Relaxed structures: Fm-3m CeO2(111) on C2/m Gd3BiO3(20-1)

3 cells of CeO2(111) on 1 of Gd3BiO3(20-1), with [10-1] along [010]; the film is strained by +4.4% and +2.6% in the plane and −3.5% along its normal. The learned potential PET-MAD placed the film on the substrate, for up to three pairs of terminations. DFT then relaxed up to 6 Å on each side of the interface, with the rest of the substrate held and the rest of the film rigid, and the same atoms of each slab alone.

The strained slab of Fm-3m CeO2(111) alone (18 Ce and 36 O atoms), relaxed in r2SCAN+rVV10:
54
Lattice="3.9347 0 0 -1.9673 10.3994 0 0 0 30.24" pbc="T T F"
O 1.029 3.158 6.935
O -0.987 6.622 6.934
O 1.059 10.095 6.935
Ce 1.018 0.793 7.616
Ce 2.964 4.256 7.619
Ce 1.052 7.725 7.617
O 2.988 1.97 8.368
O 0.999 5.433 8.372
O -0.922 8.895 8.363
O 1.02 0.79 9.841
O 2.976 4.258 9.846
O 1.036 7.729 9.845
Ce 2.987 1.947 10.611
Ce 1.015 5.415 10.61
Ce -0.937 8.88 10.61
O 1.016 3.096 11.356
O -0.941 6.565 11.355
O 1.023 10.033 11.356
O 2.989 1.933 12.883
O 1.022 5.399 12.883
O -0.945 8.866 12.883
Ce 1.021 3.088 13.629
Ce -0.946 6.555 13.629
Ce 1.021 10.021 13.629
O 1.022 0.778 14.375
O 2.989 4.244 14.375
O 1.022 7.711 14.375
O 1.022 3.089 15.904
O -0.945 6.555 15.904
O 1.022 10.021 15.904
Ce 1.021 0.777 16.65
Ce 2.989 4.244 16.65
Ce 1.021 7.71 16.65
O 2.989 1.933 17.395
O 1.022 5.4 17.395
O -0.946 8.866 17.395
O 1.022 0.765 18.926
O 2.989 4.231 18.926
O 1.022 7.698 18.926
Ce 2.992 1.917 19.663
Ce 1.025 5.384 19.663
Ce -0.943 8.851 19.663
O 1.022 3.068 20.417
O -0.945 6.535 20.417
O 1.022 10.001 20.417
O 2.99 1.889 21.874
O 1.023 5.356 21.874
O -0.944 8.822 21.874
Ce 1.023 3.083 22.644
Ce -0.944 6.549 22.644
Ce 1.023 10.016 22.644
O 1.021 0.697 23.302
O 2.988 4.164 23.302
O 1.021 7.63 23.302
